Relaxed structures: Fm-3m NaBr(100) on F-43m GaAs(110)

4 cells of NaBr(100) on 3 of GaAs(110), with [001] along [001]; the film is strained by +1.7% and −4.1% in the plane and +0.7% along its normal. The learned potential PET-MAD placed the film on the substrate, for up to three pairs of terminations. DFT then relaxed up to 6 Å on each side of the interface, with the rest of the substrate held and the rest of the film rigid, and the same atoms of each slab alone.

The interface (36 As, 28 Br, 36 Ga and 28 Na atoms), relaxed in r2SCAN+rVV10:
128
Lattice="0 5.6497 0 -11.9848 0 0 0 0 57.6" pbc="T T F"
As -7.998 1.229 7.023
As -4.003 1.229 7.023
As -0.008 1.229 7.023
Ga -9.995 2.421 7.693
Ga -6 2.421 7.693
Ga -2.005 2.421 7.693
Ga -7.991 0.015 9.177
Ga -3.996 0.015 9.177
Ga -0.001 0.015 9.177
As -9.99 4.246 9.277
As -5.995 4.246 9.277
As -2 4.246 9.277
As -7.991 1.387 11.243
As -3.996 1.387 11.243
As -0.001 1.387 11.243
Ga -9.987 2.811 11.274
Ga -5.992 2.811 11.274
Ga -1.998 2.811 11.274
Ga -7.99 0 13.256
Ga -3.995 0 13.256
Ga 0 0 13.256
As -9.987 4.237 13.256
As -5.992 4.237 13.256
As -1.997 4.237 13.256
As -7.99 1.412 15.253
As -3.995 1.412 15.253
As 0 1.412 15.253
Ga -9.987 2.825 15.253
Ga -5.992 2.825 15.253
Ga -1.997 2.825 15.253
Ga -7.99 0 17.251
Ga -3.995 0 17.251
Ga 0 0 17.251
As -9.987 4.237 17.251
As -5.992 4.237 17.251
As -1.997 4.237 17.251
As -7.99 1.412 19.248
As -3.995 1.412 19.248
As 0 1.412 19.248
Ga -9.987 2.825 19.248
Ga -5.992 2.825 19.248
Ga -1.997 2.825 19.248
Ga -7.99 0 21.246
Ga -3.995 0 21.246
Ga 0 0 21.246
As -9.987 4.237 21.246
As -5.992 4.237 21.246
As -1.997 4.237 21.246
As -7.99 1.412 23.243
As -3.995 1.412 23.243
As 0 1.412 23.243
Ga -9.987 2.825 23.243
Ga -5.992 2.825 23.243
Ga -1.997 2.825 23.243
Ga -7.988 0.005 25.242
As -9.983 4.229 25.248
As -5.994 4.229 25.248
Ga -3.99 5.635 25.221
Ga 0 5.637 25.222
As -1.995 4.211 25.269
As -11.965 1.425 27.224
As -7.987 1.435 27.249
As -4.008 1.421 27.223
Ga -1.995 2.812 27.313
Ga -9.971 2.867 27.297
Ga -6.003 2.863 27.296
Ga -4.002 5.249 28.799
Ga -11.973 5.251 28.799
Ga -7.987 5.372 28.969
As -9.98 4.057 29.441
As -5.994 4.056 29.438
As -1.994 4.066 29.446
Br -7.937 0.869 31.688
Na -7.91 3.686 32.385
Br -1.912 0.865 32.618
Na -1.915 3.683 32.614
Na -10.918 0.878 32.68
Na -4.89 0.877 32.687
Br -10.909 3.698 32.884
Br -4.909 3.698 32.865
Na -1.909 0.864 35.586
Br -7.902 3.685 35.55
Br -10.851 0.866 35.691
Na -7.906 0.86 35.741
Br -4.957 0.866 35.687
Na -10.916 3.691 35.708
Na -4.89 3.691 35.699
Br -1.914 3.689 35.7
Na -10.9 0.865 38.641
Br -7.904 0.865 38.641
Na -4.907 0.865 38.641
Br -1.911 0.865 38.641
Br -10.9 3.689 38.641
Na -7.904 3.689 38.641
Br -4.907 3.689 38.641
Na -1.911 3.689 38.641
Br -10.9 0.865 41.608
Na -7.904 0.865 41.608
Br -4.907 0.865 41.608
Na -1.911 0.865 41.608
Na -10.9 3.689 41.608
Br -7.904 3.689 41.608
Na -4.907 3.689 41.608
Br -1.911 3.689 41.608
Na -10.9 0.865 44.575
Br -7.904 0.865 44.575
Na -4.907 0.865 44.575
Br -1.911 0.865 44.575
Br -10.9 3.689 44.575
Na -7.904 3.689 44.575
Br -4.907 3.689 44.575
Na -1.911 3.689 44.575
Br -10.898 0.867 47.523
Br -4.905 0.867 47.523
Br -7.901 3.691 47.523
Br -1.909 3.691 47.523
Na -7.89 0.869 47.561
Na -1.898 0.869 47.561
Na -10.887 3.694 47.561
Na -4.894 3.694 47.561
Na -10.893 0.866 50.434
Na -4.901 0.866 50.434
Na -7.897 3.691 50.434
Na -1.904 3.691 50.434
Br -7.897 0.865 50.575
Br -1.905 0.865 50.575
Br -10.893 3.69 50.575
Br -4.901 3.69 50.575

The strained slab of Fm-3m NaBr(100) alone (28 Br and 28 Na atoms), relaxed in r2SCAN+rVV10:
56
Lattice="0 5.6497 0 -11.9848 0 0 0 0 32" pbc="T T F"
Br -7.894 0.862 7.035
Br -1.899 0.862 7.037
Br -4.892 3.687 7.05
Br -10.888 3.687 7.05
Na -10.889 0.863 7.183
Na -4.906 0.863 7.183
Na -7.891 3.688 7.193
Na -1.898 3.688 7.195
Na -7.9 0.863 10.044
Na -1.905 0.863 10.035
Na -10.893 3.688 10.043
Na -4.894 3.688 10.039
Br -10.893 0.863 10.087
Br -4.901 0.862 10.086
Br -7.895 3.687 10.091
Br -1.903 3.688 10.09
Na -10.898 0.862 13.031
Br -7.902 0.862 13.031
Na -4.905 0.862 13.031
Br -1.909 0.862 13.031
Br -10.898 3.687 13.031
Na -7.902 3.687 13.031
Br -4.905 3.687 13.031
Na -1.909 3.687 13.031
Br -10.898 0.862 15.998
Na -7.902 0.862 15.998
Br -4.905 0.862 15.998
Na -1.909 0.862 15.998
Na -10.898 3.687 15.998
Br -7.902 3.687 15.998
Na -4.905 3.687 15.998
Br -1.909 3.687 15.998
Na -10.898 0.862 18.965
Br -7.902 0.862 18.965
Na -4.905 0.862 18.965
Br -1.909 0.862 18.965
Br -10.898 3.687 18.965
Na -7.902 3.687 18.965
Br -4.905 3.687 18.965
Na -1.909 3.687 18.965
Br -10.896 0.864 21.913
Br -4.903 0.864 21.913
Br -7.899 3.689 21.913
Br -1.907 3.689 21.913
Na -7.888 0.867 21.951
Na -1.896 0.867 21.951
Na -10.885 3.692 21.951
Na -4.892 3.692 21.951
Na -10.891 0.864 24.824
Na -4.899 0.864 24.824
Na -7.895 3.689 24.824
Na -1.902 3.689 24.824
Br -7.895 0.863 24.965
Br -1.903 0.863 24.965
Br -10.891 3.688 24.965
Br -4.899 3.688 24.965
